Relaxed structures: Zn0.5Cd0.5Se/Cd0.625Mg0.375S0.6875Se0.1875Te0.125 on InP(001)

Each layer is strained to the substrate's lattice, and an alloy is one quasirandom cell.

Bulk Cd0.625Mg0.375S0.6875Se0.1875Te0.125, strained in its (001) plane (10 Cd, 6 Mg, 11 S, 3 Se and 2 Te atoms), relaxed in r2SCAN+rVV10:
32
Lattice="8.3226 0 0 0 8.3226 0 0 0 11.9125" pbc="T T T"
Cd 4.047 4.142 0.611
Cd 0.123 4.07 0.69
Cd 4.175 0.022 0.826
Cd 8.305 0.063 0.897
S 6.221 0.022 2.343
S 2.097 0.081 2.303
S 2.106 4.08 2.285
Te 6.222 4.135 2.328
Mg 2.079 2.078 3.743
Cd 2.094 6.239 3.672
Mg 6.185 6.42 3.802
Mg 6.249 1.893 3.882
S 4.142 2.004 5.098
S 0.02 2.02 5.181
S 4.183 6.314 5.163
Se 8.279 6.329 5.255
Cd 4.278 4.138 6.479
Mg 8.199 4.092 6.496
Cd 4.162 0.026 6.715
Mg 8.321 0.107 6.757
S 2.041 0.038 8.1
Te 2.061 4.151 8.126
S 6.28 0.087 8.166
Se 6.29 4.069 8.185
Cd 6.205 6.297 9.613
Mg 6.242 1.997 9.728
Cd 2.139 6.416 9.7
Cd 2.08 1.932 9.778
S 4.22 2.006 11.136
S 8.263 1.995 11.148
S 4.181 6.313 11.187
Se 8.321 6.299 11.209

A superlattice of the two layers (27 Cd, 9 Mg, 17 S, 28 Se, 3 Te and 12 Zn atoms), relaxed in r2SCAN:
96
Lattice="8.3226 0 0 0 8.3226 0 0 0 35.4648" pbc="T T T"
Cd 0.033 4.073 0.731
Cd 4.13 4.135 0.707
Cd 4.085 0.02 0.779
Zn 0.062 0.097 0.751
Se 6.356 0.125 2.148
Se 1.951 0.013 2.312
Se 6.236 4.057 2.283
Se 2.088 4.161 2.386
Zn 6.275 2.048 3.666
Zn 2.052 2.063 3.691
Zn 2.043 6.27 3.683
Cd 6.298 6.295 3.678
Se 4.166 1.968 4.967
Se 8.322 2.086 5.075
Se 4.051 6.351 5.076
Se 0.126 6.238 5.206
Zn 0.036 0.04 6.473
Zn 4.122 0.036 6.471
Zn 0.033 4.121 6.495
Cd 4.114 4.121 6.5
Se 6.243 0.005 7.748
Se 2.077 0.124 7.877
Se 6.357 4.165 7.888
Se 1.95 4.051 8.02
Zn 2.043 2.04 9.424
Cd 6.298 2.035 9.435
Cd 2.03 6.298 9.421
Cd 6.299 6.298 9.426
Se 4.051 2.078 10.819
Se 0.127 1.946 10.972
Se 4.165 6.235 10.953
Se 0.001 6.362 11.111
Zn 0.032 0.036 12.531
Cd 4.131 0.04 12.491
Cd 0.041 4.111 12.492
Cd 4.104 4.11 12.498
Se 6.341 0.119 13.943
Se 1.984 0.002 14.029
Se 6.234 4.042 14.041
Se 2.073 4.166 14.172
Zn 2.054 2.036 15.429
Zn 2.057 6.295 15.444
Zn 6.264 2.056 15.457
Cd 6.252 6.266 15.459
Se 0.013 2.041 16.81
Se 4.142 2.019 16.756
Se 0.123 6.276 16.925
Se 4.028 6.296 16.892
Cd 0.151 4.12 18.422
Cd 4 4.109 18.362
Cd 0.023 0.035 18.54
Cd 4.123 0.052 18.53
S 6.234 0.027 19.979
S 2.075 0.083 20.044
Te 6.222 4.151 20.021
S 2.091 4.068 20.066
Cd 2.097 6.243 21.413
Mg 6.263 1.882 21.546
Mg 2.059 2.059 21.491
Mg 6.19 6.453 21.48
S 4.162 2.002 22.782
S 8.319 2.001 22.899
S 4.207 6.326 22.865
Se 8.257 6.326 22.963
Cd 4.278 4.138 24.169
Mg 8.173 4.083 24.188
Cd 4.169 0.039 24.419
Mg 8.316 0.088 24.472
S 2.043 0.039 25.804
Te 2.048 4.152 25.807
S 6.282 0.085 25.874
Se 6.282 4.065 25.885
Cd 6.208 6.292 27.314
Mg 6.242 1.995 27.419
Cd 2.144 6.408 27.402
Cd 2.08 1.943 27.479
S 4.231 2.013 28.831
S 8.253 1.993 28.845
S 4.189 6.305 28.892
Se 8.321 6.306 28.912
Cd 4.085 4.138 30.245
Cd 0.11 4.071 30.294
Cd 4.204 0.025 30.431
Cd 8.278 0.067 30.521
S 2.106 0.073 31.878
S 2.107 4.063 31.87
S 6.212 0.03 32.009
Te 6.247 4.138 31.985
Cd 2.107 6.23 33.231
Mg 2.087 2.057 33.308
Mg 6.186 6.421 33.466
Mg 6.251 1.903 33.554
S 4.099 2.052 34.709
S 0.078 1.944 34.769
S 4.15 6.264 34.776
Se 0.006 6.368 34.855
